Relaxed structures: Ibam SiS2(100) on P63/mmc MoSe2(0001)

1 cell of SiS2(100) on 6 of MoSe2(0001), with [001] along [1-100]; the film is strained by +4.6% and +3.8% in the plane and −4.0% along its normal. The learned potential PET-MAD placed the film on the substrate, for up to three pairs of terminations. DFT then relaxed up to 6 Å on each side of the interface, with the rest of the substrate held and the rest of the film rigid, and the same atoms of each slab alone.

The interface (24 Mo, 28 S, 48 Se and 14 Si atoms), relaxed in r2SCAN+rVV10:
114
Lattice="0 5.733 0 -9.9299 0 0 0 0 60.48" pbc="T T F"
Se -8.27 0.955 7.876
Se -4.96 0.955 7.876
Se -1.65 0.955 7.876
Se -9.925 3.822 7.876
Se -6.615 3.822 7.876
Se -3.305 3.822 7.876
Mo -9.927 1.91 9.53
Mo -6.617 1.91 9.53
Mo -3.307 1.91 9.53
Mo -8.272 4.777 9.53
Mo -4.962 4.777 9.53
Mo -1.652 4.777 9.53
Se -8.273 0.954 11.179
Se -4.963 0.954 11.179
Se -1.653 0.954 11.179
Se -9.928 3.821 11.179
Se -6.617 3.821 11.179
Se -3.308 3.821 11.179
Se -6.62 1.911 14.464
Se -3.31 1.911 14.464
Se 0 1.911 14.464
Se -8.275 4.777 14.464
Se -4.965 4.777 14.464
Se -1.655 4.777 14.464
Mo -8.275 0.956 16.123
Mo -4.965 0.956 16.123
Mo -1.655 0.956 16.123
Mo -6.62 3.822 16.123
Mo -3.31 3.822 16.123
Mo 0 3.822 16.123
Se -6.62 1.911 17.783
Se -3.31 1.911 17.783
Se 0 1.911 17.783
Se -8.275 4.777 17.783
Se -4.965 4.777 17.783
Se -1.655 4.777 17.783
Se -8.275 0.956 21.027
Se -4.965 0.956 21.027
Se -1.655 0.956 21.027
Se -6.62 3.822 21.027
Se -3.31 3.822 21.027
Se 0 3.822 21.027
Mo -6.62 1.911 22.686
Mo -3.31 1.911 22.686
Mo 0 1.911 22.686
Mo -8.275 4.777 22.686
Mo -4.965 4.777 22.686
Mo -1.655 4.777 22.686
Se -8.275 0.956 24.346
Se -4.965 0.956 24.346
Se -1.655 0.956 24.346
Se -6.62 3.822 24.346
Se -3.31 3.822 24.346
Se 0 3.822 24.346
Se -9.902 1.906 27.616
Se -6.589 1.903 27.616
Se -3.279 1.901 27.616
Se -8.245 4.772 27.615
Se -4.936 4.767 27.616
Se -1.628 4.771 27.617
Mo -4.932 0.944 29.272
Mo -1.626 0.948 29.276
Mo -8.246 0.951 29.272
Mo -9.9 3.818 29.273
Mo -6.589 3.814 29.274
Mo -3.283 3.811 29.273
Se -9.901 1.911 30.927
Se -6.585 1.897 30.925
Se -3.281 1.901 30.934
Se -8.243 4.776 30.926
Se -4.936 4.768 30.934
Se -1.63 4.765 30.927
S -0.19 0.145 34.117
S -7.854 3.012 34.117
Si -8.982 1.574 35.244
Si -8.993 4.441 35.245
S -7.831 0.137 36.356
S -0.212 3.003 36.358
S -5.114 2.747 36.758
S -2.891 5.613 36.769
Si -4.014 1.308 37.916
Si -4.001 4.174 37.917
S -2.887 2.735 39.064
S -5.139 5.602 39.053
S -7.827 2.416 39.483
S -0.184 5.283 39.487
Si -8.97 0.983 40.607
Si -8.97 3.848 40.607
S -0.182 2.417 41.73
S -7.826 5.283 41.728
S -5.149 2.417 42.164
S -2.862 5.283 42.16
Si -4.005 0.982 43.284
Si -4.005 3.85 43.285
S -2.861 2.416 44.405
S -5.147 5.283 44.407
S -7.827 2.416 44.838
S -0.184 5.283 44.841
Si -8.97 0.983 45.962
Si -8.97 3.848 45.961
S -0.182 2.417 47.084
S -7.826 5.283 47.082
S -5.136 2.487 47.548
S -2.87 5.355 47.54
Si -4 1.053 48.676
Si -4.002 3.922 48.677
S -2.88 2.488 49.819
S -5.115 5.357 49.827
S -7.826 2.427 50.298
S -0.19 5.291 50.312
Si -8.967 0.993 51.424
Si -8.967 3.859 51.426
S -0.153 2.426 52.572
S -7.838 5.294 52.559

The strained slab of Ibam SiS2(100) alone (28 S and 14 Si atoms), relaxed in r2SCAN+rVV10:
42
Lattice="0 5.733 0 -9.9299 0 0 0 0 32" pbc="T T F"
S -0.149 0.07 6.706
S -7.835 2.938 6.726
Si -8.965 1.502 7.856
Si -8.969 4.369 7.858
S -7.833 0.07 8.991
S -0.186 2.934 8.974
S -5.103 2.761 9.467
S -2.864 5.628 9.477
Si -3.994 1.324 10.616
Si -3.983 4.19 10.616
S -5.121 5.62 11.746
S -2.863 2.754 11.758
S -7.815 2.349 12.205
S -0.172 5.216 12.208
Si -8.958 0.916 13.329
Si -8.958 3.781 13.329
S -7.815 5.215 14.449
S -0.171 2.349 14.451
S -5.137 2.349 14.886
S -2.85 5.215 14.882
Si -3.993 0.914 16.006
Si -3.993 3.783 16.006
S -2.85 2.349 17.127
S -5.135 5.216 17.129
S -7.815 2.349 17.559
S -0.172 5.216 17.563
Si -8.958 0.916 18.684
Si -8.958 3.781 18.683
S -0.171 2.349 19.806
S -7.815 5.215 19.804
S -5.124 2.42 20.269
S -2.859 5.287 20.262
Si -3.989 0.986 21.398
Si -3.99 3.854 21.399
S -2.869 2.421 22.541
S -5.104 5.29 22.548
S -7.815 2.36 23.02
S -0.178 5.224 23.033
Si -8.956 0.926 24.146
Si -8.955 3.791 24.148
S -0.141 2.359 25.294
S -7.827 5.226 25.28
